Relaxed structures: Rb2TaF2Br4

Films of Rb2TaF2Br4 with (110) faces were cut to different thicknesses. Each has the bulk's composition, and bare surfaces. Indices refer to the conventional cell of the ordered crystal (C2/m). The in-plane lattice was held at the bulk's, and all atoms relaxed.

Rb2TaF2Br4 (C2/m), relaxed in PBEsol:
{"group": "C2/m", "cell": {"a": 9.488, "b": 10.507, "c": 6.951, "beta": 130.59}, "sites": [["Br", "4h", 0, 0.2458, 0.5], ["Br", "4i", 0.2141, 0.5, 0.0235], ["F", "4i", 0.1504, 0, 0.4071], ["Rb", "4g", 0, 0.2149, 0], ["Ta", "2c", 0, 0, 0.5]]}

The (110) surface of Rb2TaF2Br4 (C2/m), 5.9 Å film, relaxed in r2SCAN:
9
Lattice="7.0175 0.0141 0 -3.1045 6.4178 0 0 0 16.3993" pbc="T T F"
Br 1.012 3.532 6.387
Br 6.683 0.151 6.784
Rb 3.14 0.483 7.078
F 4.966 2.824 7.38
Ta -0.387 2.316 8.2
F 1.278 1.822 9.019
Rb 3.104 4.164 9.321
Br -0.439 4.496 9.615
Br 5.232 1.115 10.012

The (110) surface of Rb2TaF2Br4 (C2/m), 5.9 Å film, relaxed in PBEsol:
9
Lattice="6.9505 0.0004 0 -3.0873 6.3696 0 0 0 16.3993" pbc="T T F"
Br 1.042 3.505 6.428
Br 6.612 0.142 6.779
Rb 3.105 0.443 7.104
F 4.922 2.817 7.352
Ta -0.388 2.298 8.2
F 1.254 1.779 9.048
Rb 3.071 4.153 9.296
Br -0.437 4.454 9.62
Br 5.134 1.091 9.971

The (110) surface of Rb2TaF2Br4 (C2/m), 11.9 Å film, relaxed in r2SCAN:
18
Lattice="7.0175 0.0141 0 -3.1045 6.4178 0 0 0 22.3403" pbc="T T F"
Br 1.057 3.526 6.364
Br 6.662 0.153 6.738
Rb 3.116 0.499 7.028
F 4.987 2.884 7.294
Ta -0.397 2.325 8.131
F 1.22 1.785 9.009
Rb 3.098 4.178 9.438
Br -0.412 4.48 9.598
Br 5.121 1.164 9.9
Br -2.773 5.792 12.44
Br 2.761 2.476 12.742
Rb -0.749 2.778 12.902
F 1.129 5.171 13.331
Ta 2.745 4.631 14.21
F 4.379 4.086 15.046
Rb 2.337 0.039 15.312
Br 5.809 0.399 15.602
Br 1.291 3.43 15.976

The (110) surface of Rb2TaF2Br4 (C2/m), 11.9 Å film, relaxed in PBEsol:
18
Lattice="6.9505 0.0004 0 -3.0873 6.3696 0 0 0 22.3403" pbc="T T F"
Br 1.074 3.496 6.431
Br 6.589 0.138 6.775
Rb 3.081 0.458 7.082
F 4.933 2.862 7.312
Ta -0.399 2.306 8.166
F 1.2 1.749 9.064
Rb 3.061 4.16 9.468
Br -0.417 4.443 9.628
Br 5.047 1.138 9.913
Br -2.735 5.755 12.427
Br 2.73 2.45 12.712
Rb -0.748 2.732 12.872
F 1.112 5.143 13.276
Ta 2.712 4.587 14.174
F 4.331 4.032 15.029
Rb 2.319 0.065 15.258
Br 5.761 0.386 15.566
Br 1.239 3.397 15.909

The (110) surface of Rb2TaF2Br4 (C2/m), 17.8 Å film, relaxed in r2SCAN:
27
Lattice="7.0175 0.0141 0 -3.1045 6.4178 0 0 0 28.2812" pbc="T T F"
Br 1.071 3.531 6.336
Br 6.682 0.156 6.711
Rb 3.137 0.503 7.005
F 5.005 2.883 7.272
Ta -0.377 2.328 8.106
F 1.242 1.789 8.98
Rb 3.119 4.184 9.416
Br -0.393 4.481 9.573
Br 5.145 1.161 9.876
Br -2.72 5.794 12.432
Br 2.739 2.494 12.671
Rb -0.769 2.781 12.87
F 1.157 5.247 13.248
Ta 2.735 4.64 14.141
F 4.313 4.032 15.033
Rb 2.327 0.067 15.411
Br 5.836 0.368 15.61
Br 1.173 3.471 15.849
Br 3.43 1.7 18.406
Br -1.154 4.784 18.709
Rb 2.352 5.096 18.865
F 0.315 1.059 19.302
Ta 1.934 0.52 20.176
F 0.466 6.396 21.009
Rb 5.438 2.358 21.276
Br 1.893 2.706 21.57
Br -2.618 5.735 21.945

The (110) surface of Rb2TaF2Br4 (C2/m), 17.8 Å film, relaxed in PBEsol:
27
Lattice="6.9505 0.0004 0 -3.0873 6.3696 0 0 0 28.2812" pbc="T T F"
Br 1.081 3.504 6.426
Br 6.598 0.147 6.768
Rb 3.09 0.467 7.078
F 4.943 2.869 7.31
Ta -0.388 2.313 8.162
F 1.214 1.756 9.056
Rb 3.074 4.171 9.47
Br -0.405 4.449 9.623
Br 5.061 1.143 9.91
Br -2.699 5.757 12.442
Br 2.711 2.461 12.686
Rb -0.766 2.741 12.867
F 1.127 5.199 13.239
Ta 2.7 4.595 14.141
F 4.274 3.991 15.042
Rb 2.304 0.079 15.414
Br 5.777 0.36 15.595
Br 1.149 3.433 15.839
Br 3.427 1.678 18.371
Br -1.145 4.741 18.658
Rb 2.327 5.019 18.811
F 0.324 1.065 19.226
Ta 1.925 0.508 20.119
F 0.458 6.322 20.971
Rb 5.398 2.354 21.203
Br 1.89 2.674 21.513
Br -2.631 5.686 21.855
